Relaxed structures: Fm-3m CoSi2(111) on P63/mmc InGaO3(0001)

3 cells of CoSi2(111) on 4 of InGaO3(0001), with [11-2] along [11-20]; the film is strained by +2.2% and +2.2% in the plane and −1.3% along its normal. The learned potential PET-MAD placed the film on the substrate, for up to three pairs of terminations. DFT then relaxed up to 6 Å on each side of the interface, with the rest of the substrate held and the rest of the film rigid, and the same atoms of each slab alone.

The interface (12 Co, 12 Ga, 12 In, 36 O and 24 Si atoms), relaxed in r2SCAN+rVV10:
96
Lattice="-6.643 0 0 3.3215 -5.753 0 0 0 44.8" pbc="T T F"
O -2.057 -3.109 7.053
O -3.718 -0.233 7.053
Ga -1.288 -4.582 7.753
Ga -2.949 -1.706 7.753
O -1.617 -4.769 9.535
O -3.278 -1.892 9.535
O 1.619 -4.818 9.617
O -0.042 -1.941 9.617
In 1.618 -2.9 10.573
In -0.043 -0.024 10.573
In 0.03 -5.734 10.729
In -1.631 -2.858 10.729
O -3.312 -3.828 11.66
O -0.011 -3.84 11.736
O -4.972 -0.952 11.66
O -1.672 -0.963 11.736
Ga -3.322 -3.835 13.654
Ga 0 -3.835 13.654
O -1.661 -2.877 13.654
O 1.661 -2.877 13.654
Ga -4.982 -0.959 13.654
Ga -1.661 -0.959 13.654
O -3.322 0 13.654
O 0 0 13.654
O -3.322 -3.835 15.609
O 0 -3.835 15.609
O -4.982 -0.959 15.609
O -1.661 -0.959 15.609
In -1.661 -2.877 16.66
In 1.661 -2.877 16.66
In -3.322 0 16.66
In 0 0 16.66
O -1.661 -4.794 17.712
O 1.661 -4.794 17.712
O -3.322 -1.918 17.712
O 0 -1.918 17.712
Ga -1.661 -4.794 19.667
Ga 1.661 -4.794 19.667
O -1.661 -2.877 19.667
O 1.661 -2.877 19.667
Ga -3.322 -1.918 19.667
Ga 0 -1.918 19.667
O -3.322 0 19.667
O 0 0 19.667
O -1.625 -4.838 21.629
O 0.021 -1.932 21.573
O 1.63 -4.808 21.656
O -3.351 -1.864 21.721
In -3.323 -5.742 22.463
In -1.637 -2.906 22.58
In 1.638 -2.901 22.707
In -3.322 -0.001 22.903
O -0.031 -3.804 23.723
O -3.261 -3.785 23.813
O -1.489 -1.09 23.778
O -5.244 -1.022 23.861
Ga -0.079 -1.36 25.012
Ga -2.995 -3.73 25.659
O 2.921 -5.521 25.912
O 0.27 -2.562 26.316
Si -0.431 -3.566 27.471
Si 2.812 -5.447 27.604
Si -3.741 -1.489 27.6
Co -2.654 -3.467 27.942
Co 0.619 -5.397 28.233
Co 0.684 -1.592 28.16
Si -1.616 -5.415 28.861
Si 1.778 -3.497 28.866
Si -1.558 -1.603 28.864
Si -2.664 -3.485 30.36
Si 0.659 -1.573 30.424
Si 0.653 -5.408 30.47
Co -1.58 -5.386 31.139
Co 1.79 -3.49 31.135
Co -1.561 -1.582 31.141
Si 2.864 -5.415 31.859
Si -0.437 -3.486 31.857
Si -3.778 -1.56 31.855
Si -1.546 -5.395 33.434
Si 1.776 -3.477 33.434
Si -1.546 -1.559 33.434
Co 2.881 -5.396 34.156
Co -0.44 -3.478 34.156
Co -3.762 -1.56 34.156
Si 0.669 -5.394 34.889
Si -2.652 -3.476 34.889
Si 0.669 -1.559 34.889
Si 2.882 -5.401 36.459
Si -0.439 -3.484 36.459
Si -3.761 -1.566 36.459
Co 0.667 -5.404 37.176
Co -2.655 -3.486 37.176
Co 0.667 -1.569 37.176
Si -1.548 -5.4 37.769
Si 1.774 -3.482 37.769
Si -1.548 -1.565 37.769

The strained slab of Fm-3m CoSi2(111) alone (12 Co and 24 Si atoms), relaxed in r2SCAN+rVV10:
36
Lattice="-6.643 0 0 3.3215 -5.753 0 0 0 24" pbc="T T F"
Si 2.877 -5.43 6.9
Si -0.444 -3.512 6.9
Si -3.766 -1.595 6.9
Co 0.663 -5.43 7.502
Co -2.659 -3.512 7.502
Co 0.663 -1.595 7.502
Si -1.551 -5.429 8.199
Si 1.771 -3.511 8.199
Si -1.551 -1.593 8.199
Si 0.664 -5.43 9.768
Si -2.657 -3.512 9.768
Si 0.664 -1.595 9.768
Co -1.552 -5.433 10.501
Co 1.77 -3.515 10.501
Co -1.552 -1.598 10.501
Si 2.875 -5.436 11.198
Si -0.446 -3.518 11.198
Si -3.768 -1.601 11.198
Si -1.543 -5.421 12.786
Si 1.779 -3.504 12.786
Si -1.543 -1.586 12.786
Co 2.884 -5.422 13.508
Co -0.438 -3.505 13.508
Co -3.759 -1.587 13.508
Si 0.672 -5.421 14.241
Si -2.65 -3.503 14.241
Si 0.672 -1.586 14.241
Si 2.885 -5.428 15.811
Si -0.437 -3.511 15.811
Si -3.758 -1.593 15.811
Co 0.67 -5.431 16.528
Co -2.652 -3.513 16.528
Co 0.67 -1.595 16.528
Si -1.545 -5.427 17.121
Si 1.777 -3.509 17.121
Si -1.545 -1.591 17.121
